Relaxed structures: P4/mmm TiAl(101) on Pnnm CrB4(001)

2 cells of TiAl(101) on 1 of CrB4(001), with [10-1] along [100]; the film is strained by −2.9% and −4.7% in the plane and +1.5% along its normal. The learned potential PET-MAD placed the film on the substrate, for up to three pairs of terminations. DFT then relaxed up to 6 Å on each side of the interface, with the rest of the substrate held and the rest of the film rigid, and the same atoms of each slab alone.

The interface (10 Al, 28 B, 7 Cr and 10 Ti atoms), relaxed in r2SCAN+rVV10:
55
Lattice="4.7061 0 0 0 5.4516 0 0 0 33.6" pbc="T T F"
Cr 0.002 0 6.991
B 3.712 1.749 6.969
B 0.652 2.087 7.044
B 4.056 3.367 7.046
B 1.001 3.704 6.965
B 3.082 0.711 8.21
B 1.283 0.981 8.244
B 3.425 4.471 8.244
B 1.622 4.74 8.216
Cr 2.355 2.726 8.298
Cr 0.001 0.001 9.704
B 3.628 1.735 9.69
B 0.756 2.022 9.689
B 3.95 3.431 9.69
B 1.079 3.717 9.69
B 3.121 0.717 11.097
B 1.292 0.982 11.097
Cr 2.353 2.726 11.097
B 3.414 4.47 11.097
B 1.585 4.734 11.097
Cr 0.001 0 12.515
B 3.66 1.76 12.515
B 0.795 1.989 12.521
B 3.914 3.462 12.519
B 1.049 3.691 12.516
B 1.34 0.952 13.943
Cr 2.356 2.725 13.926
B 3.367 4.501 13.945
B 3.181 0.78 13.953
B 1.528 4.672 13.95
Cr 0.005 0.001 15.198
B 3.71 1.802 15.409
B 0.88 1.913 15.381
B 3.833 3.542 15.383
B 1.002 3.65 15.402
Ti 2.338 0.002 16.354
Ti 2.326 2.73 17.122
Al 0 1.331 17.362
Al 4.705 4.13 17.362
Al 3.055 1.358 19.496
Al 3.055 4.11 19.491
Ti 0.768 0.007 19.611
Ti 0.665 2.733 19.574
Ti 3.824 0.007 21.891
Al 1.47 1.37 21.891
Ti 3.824 2.733 21.891
Al 1.47 4.095 21.891
Ti 2.254 0.005 24.212
Al 4.607 1.369 24.229
Ti 2.254 2.731 24.212
Al 4.607 4.094 24.229
Ti 0.667 0.003 26.524
Ti 0.667 2.729 26.524
Al 3.036 1.365 26.678
Al 3.036 4.091 26.678

The strained slab of P4/mmm TiAl(101) alone (10 Al and 10 Ti atoms), relaxed in r2SCAN+rVV10:
20
Lattice="4.7061 0 0 0 5.4516 0 0 0 23.04" pbc="T T F"
Al 0.008 1.367 6.749
Al 0.008 4.093 6.749
Ti 2.367 0.004 6.92
Ti 2.367 2.73 6.92
Ti 0.783 0.005 9.185
Al 3.15 1.368 9.188
Ti 0.783 2.731 9.185
Al 3.15 4.093 9.188
Ti 3.943 0.005 11.521
Al 1.59 1.368 11.521
Ti 3.943 2.731 11.521
Al 1.59 4.094 11.521
Ti 2.374 0.004 13.843
Ti 2.374 2.73 13.843
Al 0.02 1.367 13.86
Al 0.02 4.093 13.86
Ti 0.787 0.002 16.154
Ti 0.787 2.728 16.154
Al 3.155 1.364 16.308
Al 3.155 4.09 16.308
